Relaxed structures: Nb(110) on CaZrO3(001) (orthorhombic perovskite structure)

The metal film is strained to fit the substrate, and the learned potential PET-MAD placed it. DFT then relaxed the substrate's upper half and the film's two nearest planes, with the rest of the film rigid.

The substrate's slab alone (8 Ca, 24 O and 8 Zr atoms), relaxed in r2SCAN+rVV10:
40
Lattice="5.7553 0 0 0 7.9908 0 0 0 30.0177" pbc="T T F"
O 4.909 0.064 5.5
O 4.909 3.932 5.5
O 2.657 5.993 5.687
Ca 0.3 5.993 6.01
Ca 0.242 1.998 6.229
O 2.628 1.997 6.313
Zr 3.162 4.067 6.335
Zr 3.163 7.918 6.335
O 1.221 4.354 7.431
O 1.222 7.632 7.431
O 3.927 4.357 8.133
O 3.927 7.628 8.133
O 5.479 1.998 8.465
Zr 0.063 0.003 9.065
Zr 0.062 3.992 9.065
Ca 2.573 5.993 9.084
Ca 3.201 1.997 9.221
O 0.223 5.993 9.666
O 1.729 0.461 10.206
O 1.729 3.535 10.206
O 4.596 0.498 10.775
O 4.596 3.496 10.774
O 3.119 5.993 11.332
Ca 0.329 1.998 11.775
Zr 2.949 0.008 11.929
Zr 2.949 3.987 11.929
Ca 5.46 5.993 11.925
O 2.605 1.998 12.541
O 1.059 4.358 12.864
O 1.059 7.627 12.864
O 4.114 4.352 13.559
O 4.114 7.634 13.559
O 5.518 1.998 14.689
Zr 0.298 4.066 14.661
Zr 0.298 7.919 14.661
Ca 3.132 1.997 14.77
Ca 3.19 5.993 14.979
O 5.546 5.993 15.306
O 2.046 0.061 15.495
O 2.046 3.934 15.495

The strained film alone (24 Nb atoms), relaxed in r2SCAN+rVV10:
24
Lattice="5.7553 0 0 0 7.9908 0 0 0 30.0177" pbc="T T F"
Nb 0.762 2.045 17.779
Nb 3.639 2.045 17.779
Nb 2.68 4.709 17.779
Nb 5.558 4.709 17.779
Nb 1.721 7.372 17.779
Nb 4.598 7.372 17.779
Nb 2.682 0.714 20.008
Nb 5.559 0.714 20.008
Nb 1.722 3.377 20.008
Nb 4.6 3.377 20.008
Nb 0.763 6.041 20.008
Nb 3.641 6.041 20.008
Nb 0.766 2.046 22.339
Nb 3.643 2.046 22.339
Nb 2.684 4.709 22.339
Nb 5.562 4.709 22.339
Nb 1.725 7.373 22.339
Nb 4.603 7.373 22.339
Nb 2.684 0.714 24.669
Nb 5.562 0.714 24.669
Nb 1.725 3.378 24.669
Nb 4.603 3.378 24.669
Nb 0.766 6.041 24.669
Nb 3.643 6.041 24.669
